Relaxed point defects in LiTaO2 (P63/mmc)

Each is one defect in a periodic cell, named by the atoms that it adds and removes. Nearby atoms may have rearranged, and its site needn't be the most stable one. Unless it was free, the lattice is the bulk crystal's, which may come from another functional.

One O vacancy (Li24O47Ta24), relaxed in r2SCAN:
95
Lattice="-8.6721 -5.0069 0 8.6721 -5.0069 0 0 0 10.4801" pbc="T T T"
O -2.89 -6.676 1.287
O 0 -6.677 1.29
O 2.89 -6.676 1.287
O -7.227 -4.172 1.29
O -4.337 -4.173 1.284
O -1.445 -4.173 1.284
O 1.445 -4.173 1.284
O 4.337 -4.173 1.284
O 7.227 -4.172 1.29
O -2.89 -1.668 1.284
O 0 -1.668 1.287
O 2.89 -1.668 1.284
Ta 0 -8.345 2.626
Ta -4.337 -5.841 2.618
Ta -1.445 -5.841 2.62
Ta 1.445 -5.841 2.62
Ta 4.337 -5.841 2.618
Ta -5.781 -3.338 2.62
Ta -2.891 -3.338 2.617
Ta 0 -3.339 2.618
Ta 2.891 -3.338 2.617
Ta 5.781 -3.338 2.62
Ta -1.446 -0.834 2.62
Ta 1.446 -0.834 2.62
O -2.894 -6.674 3.954
O 0 -6.677 3.959
O 2.894 -6.674 3.954
O -7.228 -4.172 3.959
O -4.335 -4.172 3.952
O -1.446 -4.172 3.952
O 1.446 -4.172 3.952
O 4.335 -4.172 3.952
O 7.228 -4.172 3.959
O -2.89 -1.67 3.952
O 0 -1.673 3.954
O 2.89 -1.67 3.952
Li -1.517 -7.469 5.231
Li 1.517 -7.469 5.231
Li -5.787 -5.003 5.24
Li -2.899 -4.996 5.239
Li 0 -5.014 5.24
Li 2.899 -4.996 5.239
Li 5.787 -5.003 5.24
Li -4.322 -2.501 5.239
Li -1.45 -2.516 5.239
Li 1.45 -2.516 5.239
Li 4.322 -2.501 5.239
Li 0 -0.083 5.231
O -7.224 -5.834 6.523
O -4.333 -5.843 6.521
O -1.437 -5.843 6.523
O 1.437 -5.843 6.523
O 4.333 -5.843 6.521
O 7.224 -5.834 6.523
O -5.787 -3.344 6.523
O -2.891 -3.338 6.52
O 0 -3.335 6.521
O 2.891 -3.338 6.52
O 5.787 -3.344 6.523
Ta -1.441 -9.176 7.86
Ta 1.441 -9.176 7.86
Ta -5.779 -6.676 7.856
Ta -2.885 -6.679 7.853
Ta 0 -6.681 7.86
Ta 2.885 -6.679 7.853
Ta 5.779 -6.676 7.856
Ta -4.335 -4.174 7.856
Ta -1.444 -4.171 7.856
Ta 1.444 -4.171 7.856
Ta 4.335 -4.174 7.856
Ta 0 -1.662 7.853
O -2.891 -8.339 9.193
O 0 -8.345 9.214
O 2.891 -8.339 9.193
O -4.336 -5.842 9.188
O -1.45 -5.844 9.193
O 1.45 -5.844 9.193
O 4.336 -5.842 9.188
O -2.891 -3.338 9.19
O 0 -3.337 9.188
O 2.891 -3.338 9.19
O -1.441 -0.837 9.193
O 1.441 -0.837 9.193
Li 0 -10.004 10.475
Li -4.333 -7.509 10.475
Li -1.437 -7.515 10.475
Li 1.437 -7.515 10.475
Li 4.333 -7.509 10.475
Li -5.783 -5.006 10.475
Li -2.89 -5.01 10.475
Li 0 -5.009 10.475
Li 2.89 -5.01 10.475
Li 5.783 -5.006 10.475
Li -1.443 -2.502 10.475
Li 1.443 -2.502 10.475
